Relaxed structures: Fd-3m C(111) on P-3c1 Mg4Nb2O9(0001)

4 cells of C(111) on 1 of Mg4Nb2O9(0001), with [1-10] along [11-20]; the film is strained by +2.1% and +2.1% in the plane and −0.2% along its normal. The learned potential PET-MAD placed the film on the substrate, for up to three pairs of terminations. DFT then relaxed up to 6 Å on each side of the interface, with the rest of the substrate held and the rest of the film rigid, and the same atoms of each slab alone.

The interface (C56H4Mg12Nb6O27), relaxed in r2SCAN+rVV10:
105
Lattice="5.1378 0 0 -2.5689 4.4495 0 0 0 50.4" pbc="T T F"
Mg -0.002 2.964 7.358
O 1.679 0.129 7.706
O 4.184 1.386 7.703
O 1.841 2.925 7.707
Nb 2.567 4.447 8.521
Mg 2.568 1.481 9.092
O 0.744 1.305 10.019
O -1.814 3.15 10.022
O 1.064 4.442 10.02
Mg -0.001 2.966 10.885
Nb 0 0 11.529
O -0.747 1.55 12.34
O 1.6 3.028 12.34
O -0.853 4.321 12.34
Mg 2.569 1.483 13.289
Mg 0 2.966 13.745
O 3.422 0.128 14.694
O 0.969 1.422 14.694
O 3.316 2.9 14.694
Nb 0 0 15.493
Mg 2.569 1.483 16.185
O 1.491 0 17.002
O -0.746 1.291 17.002
O 1.823 3.158 17.002
Mg 0 2.966 17.819
Nb 0 0 18.51
O 0.747 1.55 19.31
O -1.6 3.028 19.31
O 0.853 4.321 19.31
Mg 2.569 1.483 20.259
Mg 0 2.966 20.715
O 1.716 0.128 21.663
O 4.169 1.422 21.663
O 1.822 2.9 21.663
Nb 0 0 22.472
Mg 2.569 1.484 23.127
O 3.631 0.002 23.979
O 0.755 1.303 23.979
O 3.32 3.145 23.979
Mg -0.001 2.967 24.925
Nb 5.137 0.001 25.468
O -0.716 1.523 26.29
O 1.607 3.07 26.29
O -0.895 4.308 26.294
Mg 2.568 1.484 26.742
C 2.568 1.491 28.911
C -0.002 1.487 29.072
C -1.291 3.719 29.073
C 1.287 3.719 29.072
C -0.002 2.975 29.308
C 1.289 0.753 29.35
C 3.847 0.754 29.352
C 2.566 2.967 29.35
C 1.28 0.747 30.995
C 3.858 0.748 30.995
C -0.002 2.975 31
C 2.566 2.98 30.995
C 0 0.008 31.495
C 2.568 0.01 31.484
C -1.287 2.233 31.484
C 1.284 2.232 31.484
C -0.001 0.009 33.037
C 2.568 0.009 33.037
C -1.286 2.233 33.037
C 1.283 2.233 33.037
C -0.001 1.492 33.55
C 2.567 1.492 33.55
C -1.286 3.716 33.55
C 1.283 3.716 33.55
C -0.001 1.492 35.088
C 2.567 1.492 35.088
C -1.286 3.716 35.088
C 1.283 3.716 35.088
C 1.283 0.75 35.601
C 3.852 0.75 35.601
C -0.001 2.975 35.601
C 2.568 2.975 35.601
C 1.283 0.75 37.14
C 3.852 0.75 37.14
C -0.001 2.975 37.14
C 2.568 2.975 37.14
C -0.001 0.009 37.653
C 2.568 0.009 37.653
C -1.286 2.233 37.653
C 1.283 2.233 37.653
C -0.001 0.008 39.187
C 2.568 0.008 39.187
C -1.286 2.233 39.187
C 1.283 2.233 39.187
C -0.001 1.492 39.698
C 2.568 1.492 39.698
C -1.286 3.716 39.698
C 1.283 3.716 39.698
C -0.001 1.492 41.237
C 2.568 1.492 41.237
C -1.285 3.716 41.237
C 1.284 3.716 41.237
C 1.283 0.75 41.719
C 3.852 0.75 41.719
C -0.001 2.975 41.719
C 2.568 2.975 41.719
H 1.285 0.75 42.818
H 3.854 0.75 42.818
H 0 2.975 42.818
H 2.569 2.975 42.818

The strained slab of Fd-3m C(111) alone (C56H4), relaxed in r2SCAN+rVV10:
60
Lattice="5.1378 0 0 -2.5689 4.4495 0 0 0 28" pbc="T T F"
C -0.004 1.508 7.187
C 2.565 1.507 7.187
C -1.288 3.733 7.187
C 1.28 3.733 7.187
C 1.28 0.766 7.456
C 3.85 0.766 7.456
C -0.004 2.991 7.456
C 2.565 2.991 7.455
C 3.85 0.75 9.13
C 1.279 0.752 9.131
C -0.006 2.975 9.131
C 2.563 2.975 9.131
C -0.004 0.009 9.617
C 2.564 0.01 9.616
C 1.278 2.235 9.617
C 3.848 2.233 9.616
C -0.006 0.012 11.169
C 2.563 0.012 11.169
C -1.291 2.237 11.169
C 1.278 2.237 11.169
C -0.006 1.495 11.682
C 2.563 1.495 11.682
C -1.291 3.72 11.682
C 1.278 3.72 11.682
C -0.006 1.495 13.22
C 2.563 1.495 13.22
C -1.291 3.72 13.22
C 1.278 3.72 13.22
C 1.278 0.754 13.733
C 3.847 0.754 13.733
C -0.006 2.978 13.733
C 2.563 2.978 13.733
C 1.278 0.754 15.272
C 3.847 0.754 15.272
C -0.006 2.978 15.272
C 2.563 2.978 15.272
C -0.006 0.012 15.785
C 2.563 0.012 15.785
C -1.291 2.237 15.785
C 1.278 2.237 15.785
C -0.006 0.012 17.319
C 2.563 0.012 17.319
C -1.29 2.237 17.319
C 1.278 2.237 17.319
C -0.006 1.495 17.83
C 2.563 1.495 17.83
C -1.29 3.72 17.83
C 1.279 3.72 17.83
C -0.006 1.495 19.369
C 2.563 1.495 19.369
C -1.29 3.72 19.369
C 1.279 3.72 19.369
C 1.279 0.754 19.851
C 3.848 0.754 19.851
C -0.006 2.979 19.851
C 2.563 2.979 19.851
H 1.28 0.754 20.95
H 3.849 0.754 20.95
H -0.004 2.978 20.95
H 2.564 2.978 20.95
